Relaxed surfaces of Pr4Mg3Rh2 (P2/m)

Miller indices refer to the conventional cell with roughly a = 7.8 Å, b = 3.9 Å, c = 8.5 Å, beta = 107.1°. A slab's termination, or an adsorbate's site, needn't be the most stable one. Unless it was free, the lattice is the bulk crystal's, which may come from another functional.

A (001) slab (6 Mg, 8 Pr and 4 Rh atoms), relaxed in RPBE with the first 9 atoms held:
18
Lattice="3.9688 0 0 0 7.7814 0 0 0 30.342" pbc="T T F"
Pr 0 1.482 6.456
Pr 0 5.169 7.552
Rh 1.984 2.805 7.893
Mg 1.984 0.052 8.774
Rh 1.984 4.956 9.814
Pr 0 2.647 10.289
Pr 0 6.476 11.176
Mg 1.984 4.208 12.831
Mg 1.984 1.048 13.093
Pr 0 6.556 14.744
Pr 0 2.631 15.648
Rh 1.984 0.363 16.051
Mg 1.984 5.248 17.109
Rh 1.984 2.42 18.115
Pr 0 0.109 18.433
Pr 0 3.957 19.44
Mg 1.984 1.644 20.905
Mg 1.984 6.32 21.004

A (001) slab (6 Mg, 8 Pr and 4 Rh atoms), relaxed in RPBE with the first 9 atoms held:
18
Lattice="3.9688 0 0 0 7.7814 0 0 0 30.342" pbc="T T F"
Mg 1.984 6.322 6.833
Mg 1.984 1.658 6.945
Pr 0 3.967 8.427
Pr 0 0.107 9.397
Rh 1.984 2.416 9.733
Mg 1.984 5.256 10.771
Rh 1.984 0.332 11.766
Pr 0 2.609 12.207
Pr 0 6.561 13.093
Mg 1.984 1.05 14.742
Mg 1.984 4.214 15.009
Pr 0 6.502 16.687
Pr 0 2.574 17.552
Rh 1.984 4.925 18.014
Mg 1.984 0.016 19.091
Rh 1.984 2.772 19.941
Pr 0 5.133 20.269
Pr 0 1.456 21.387

A (001) slab with CH3 added as an adsorbate (1 C, 3 H, 12 Mg, 16 Pr and 8 Rh atoms), relaxed in RPBE with the first 18 atoms held:
40
Lattice="-7.9376 0 0 -3.9688 -7.7814 0 0 0 30.342" pbc="T T F"
Pr -7.938 -6.3 6.456
Pr -3.969 -6.3 6.456
Pr -7.938 -2.613 7.552
Pr -3.969 -2.613 7.552
Rh -9.922 -4.977 7.893
Rh -5.953 -4.977 7.893
Mg -9.922 -7.729 8.774
Mg -5.953 -7.729 8.774
Rh -5.953 -2.826 9.814
Rh -1.984 -2.826 9.814
Pr -7.938 -5.134 10.289
Pr -3.969 -5.134 10.289
Pr -7.938 -1.305 11.176
Pr -3.969 -1.305 11.176
Mg -5.953 -3.574 12.831
Mg -1.984 -3.574 12.831
Mg -9.922 -6.733 13.093
Mg -5.953 -6.733 13.093
Pr -3.97 -1.21 14.709
Pr -7.945 -1.262 14.832
Pr -7.945 -5.138 15.644
Pr -3.96 -5.155 15.653
Rh -9.892 -7.402 16.048
Rh -5.985 -7.38 16.031
Mg -5.778 -2.558 17.163
Mg -2.166 -2.566 17.175
Rh -5.866 -5.347 18.144
Rh -9.99 -5.397 18.201
Pr -7.898 -7.659 18.45
Pr -3.972 -7.655 18.382
Pr -7.954 -3.813 19.264
Pr -4.006 -3.938 19.791
Mg -9.451 -6.137 20.943
Mg -1.826 -1.424 20.878
Mg -6.174 -1.293 20.858
Mg -6.092 -6.112 20.961
C -4.844 -4.775 22.304
H -3.739 -4.775 22.428
H -5.181 -3.741 22.521
H -5.199 -5.366 23.17

A (001) slab with CH3 added as an adsorbate (1 C, 3 H, 12 Mg, 16 Pr and 8 Rh atoms), relaxed in RPBE with the first 18 atoms held:
40
Lattice="-7.9376 0 0 -3.9688 -7.7814 0 0 0 30.342" pbc="T T F"
Pr -7.938 -6.3 6.456
Pr -3.969 -6.3 6.456
Pr -7.938 -2.613 7.552
Pr -3.969 -2.613 7.552
Rh -9.922 -4.977 7.893
Rh -5.953 -4.977 7.893
Mg -9.922 -7.729 8.774
Mg -5.953 -7.729 8.774
Rh -5.953 -2.826 9.814
Rh -1.984 -2.826 9.814
Pr -7.938 -5.134 10.289
Pr -3.969 -5.134 10.289
Pr -7.938 -1.305 11.176
Pr -3.969 -1.305 11.176
Mg -5.953 -3.574 12.831
Mg -1.984 -3.574 12.831
Mg -9.922 -6.733 13.093
Mg -5.953 -6.733 13.093
Pr -7.928 -1.237 14.753
Pr -3.979 -1.242 14.767
Pr -7.931 -5.143 15.663
Pr -3.975 -5.141 15.66
Rh -9.924 -7.407 16.041
Rh -5.95 -7.434 16.043
Mg -1.971 -2.55 17.153
Mg -5.964 -2.547 17.185
Rh -9.925 -5.37 18.132
Rh -5.949 -5.358 18.123
Pr -7.907 -7.668 18.422
Pr -3.998 -7.679 18.41
Pr -7.972 -3.879 19.537
Pr -3.936 -3.845 19.518
Mg -9.978 -6.344 20.814
Mg -5.906 -6.212 20.877
Mg -1.948 -1.491 20.919
Mg -5.969 -1.541 20.951
C -1.969 -3.427 22.074
H -9.031 -4.095 22.22
H -2.87 -4.062 22.212
H -1.962 -2.807 22.996
